Relaxed structures from a DFT study of a free-standing (011) film of 8 cation layers cut from polar orthorhombic (Pca21) ZrO2; polar axis c, at -1.5% biaxial strain, bare, faces named by its polarization as cut

They can include metastable forms, forms that only their symmetry keeps from distorting, and reference structures, such as a clean host or a free molecule. Many lattices were held, and may come from another functional. Learned potentials proposed many of the starting structures, and made any amorphous part.

A bulk crystal (ZrO2), relaxed in r2SCAN+rVV10 with the lattice of the film's plane held:
{"group": "Pc", "cell": {"a": 5.066, "b": 5.194, "c": 5.076, "beta": 91.66}, "sites": [["O", "2a", 0.0719, 0.3796, 0.607], ["O", "2a", 0.4597, 0.0139, 0.4958], ["O", "2a", 0.5389, 0.4847, 0.9964], ["O", "2a", 0.9263, 0.1183, 0.1111], ["Zr", "2a", 0.2688, 0.2813, 0.2421], ["Zr", "2a", 0.7344, 0.2208, 0.7455]]}

A film (32 O and 16 Zr atoms), relaxed in r2SCAN+rVV10:
48
Lattice="5.1941 0 0 0 7.0673 0 0 0 27.2" pbc="T T F"
O 2.366 1.614 6.986
O 2.366 5.148 6.986
O 5.104 1.613 7.057
O 5.104 5.147 7.057
Zr 1.209 3.381 7.38
Zr 1.209 6.914 7.38
Zr 3.751 1.614 8.566
Zr 3.751 5.147 8.566
O 2.603 3.381 8.84
O 2.603 6.915 8.84
O 5.134 3.38 8.967
O 5.134 6.914 8.967
O 4.133 1.614 10.732
O 4.133 5.147 10.732
O 1.474 1.614 10.85
O 1.474 5.148 10.85
Zr 0.417 3.381 11.066
Zr 0.417 6.915 11.066
Zr 2.922 1.614 12.403
Zr 2.922 5.147 12.403
O 1.858 3.381 12.626
O 1.858 6.914 12.626
O 4.392 3.38 12.706
O 4.392 6.914 12.706
O 3.465 1.613 14.494
O 3.465 5.147 14.494
O 0.805 1.613 14.574
O 0.805 5.147 14.574
Zr 4.935 3.38 14.797
Zr 4.935 6.914 14.797
Zr 2.246 1.613 16.134
Zr 2.246 5.147 16.134
O 1.188 3.38 16.35
O 1.188 6.914 16.35
O 3.723 3.38 16.468
O 3.723 6.913 16.468
O 2.72 1.613 18.233
O 2.72 5.147 18.233
O 0.056 1.613 18.359
O 0.056 5.146 18.359
Zr 4.101 3.38 18.634
Zr 4.101 6.914 18.634
Zr 1.449 1.613 19.819
Zr 1.449 5.146 19.819
O 2.746 3.38 20.142
O 2.746 6.914 20.142
O 0.29 3.379 20.214
O 0.29 6.913 20.214
